Relaxed structures from a DFT study of the aqueous oxidation of the Si-Si bond of SiF-Si across the dimer of a nine-atom cage cut from Si(100) and capped with H (a cluster model of silicon) by H2O2; 3 further explicit waters, multistep oxidation

They can include metastable forms and fragments. Learned potentials proposed many of the starting structures.

The reactants' complex (1 F, 21 H, 5 O and 9 Si atoms, singlet), relaxed in B3LYP-D4 in a continuum of water:
36
pbc="F F F"
F 1.973 0.174 -1.689
Si 1.123 1 -0.529
Si -0.581 2.352 -1.425
Si -1.98 2.461 0.464
Si -0.844 3.582 2.195
Si 1.221 2.567 2.687
Si 2.518 2.417 0.73
Si 0.911 0.277 3.111
Si 0.088 -0.463 1.032
Si -2.174 0.187 1.027
O -1.48 -1.345 -2.212
O -1.064 -1.921 -3.469
O 1.529 -2.384 -2.76
O 0.828 -4.258 -0.839
O -1.817 -3.566 -0.737
H -1.274 1.709 -2.571
H -0.062 3.679 -1.852
H -3.281 3.131 0.185
H -1.693 3.58 3.419
H -0.614 5 1.801
H 1.912 3.3 3.785
H 3.821 1.764 1.032
H 2.769 3.717 0.054
H 2.22 -0.352 3.439
H -0.04 -0.003 4.22
H 0.342 -1.899 0.752
H -2.982 -0.538 0.013
H -2.795 -0.02 2.363
H -0.1 -2.094 -3.313
H -2.326 -4.254 -1.19
H 2.183 -2.633 -3.432
H 1.834 -1.53 -2.401
H 1.233 -3.997 0.002
H 1.158 -3.597 -1.492
H -1.676 -2.153 -1.66
H -0.88 -3.89 -0.741

The products' complex (1 F, 21 H, 5 O and 9 Si atoms, singlet), relaxed in B3LYP-D4 in a continuum of water:
36
pbc="F F F"
F -2.525 -2.191 2.2
Si -1.666 -1.181 1.223
Si -1.739 0.921 2.296
Si 0.265 2.139 2.198
Si 2.029 0.723 2.824
Si 2.343 -0.933 1.19
Si 0.423 -2.276 0.966
Si 2.978 0.117 -0.811
Si 1.264 1.529 -1.561
Si 0.664 3.094 0.09
O 0.126 -1.933 -3.092
O -0.01 0.529 -1.945
O -2.503 -1.055 -0.182
O -2.545 1.251 -1.652
O -2.201 -2.856 -2.053
H -2.04 0.661 3.732
H -2.868 1.706 1.722
H 0.147 3.246 3.193
H 3.284 1.511 2.971
H 1.72 0.099 4.141
H 3.447 -1.838 1.624
H 0.444 -2.99 -0.339
H 0.485 -3.305 2.044
H 4.206 0.923 -0.56
H 3.297 -0.903 -1.849
H 1.707 2.282 -2.772
H -0.535 3.866 -0.343
H 1.798 4.053 0.227
H 0.844 -2.404 -2.643
H 0.119 -1.034 -2.68
H -0.946 0.872 -1.88
H -2.413 -1.761 -0.9
H -2.652 2.029 -1.083
H -2.7 0.476 -1.063
H -1.358 -2.573 -2.498
H -2.888 -2.794 -2.735

An intermediate (1 F, 21 H, 5 O and 9 Si atoms, singlet), relaxed in B3LYP-D4 in a continuum of water:
36
pbc="F F F"
F -2.461 -1.297 -0.839
Si -1.195 -0.161 -0.328
Si -0.5 -1.669 1.362
Si 0.671 -0.418 2.966
Si -0.716 1.26 3.854
Si -1.58 2.655 2.171
Si -2.74 1.371 0.587
Si 0.135 3.4 0.761
Si 0.83 1.348 -0.157
Si 2.252 0.556 1.542
O -0.713 -0.046 -2.031
O -1.596 -0.634 -3.091
O 0.057 -2.278 -4.625
O 1.529 -1.029 -2.958
O 2.629 -2.503 -1.183
H -1.631 -2.448 1.947
H 0.45 -2.683 0.805
H 1.234 -1.25 4.068
H -1.842 0.638 4.61
H 0.061 2.078 4.829
H -2.412 3.734 2.779
H -3.936 0.686 1.155
H -3.237 2.293 -0.478
H -0.455 4.313 -0.261
H 1.22 4.151 1.455
H 1.639 1.609 -1.387
H 3.191 -0.5 1.062
H 3.078 1.617 2.188
H 0.735 -0.575 -2.524
H -2.229 -1.141 -2.533
H -0.698 -1.829 -4.179
H -0.066 -3.226 -4.457
H 1.095 -1.631 -3.666
H 1.975 -1.622 -2.243
H 3.272 -1.993 -0.663
H 1.955 -2.777 -0.538
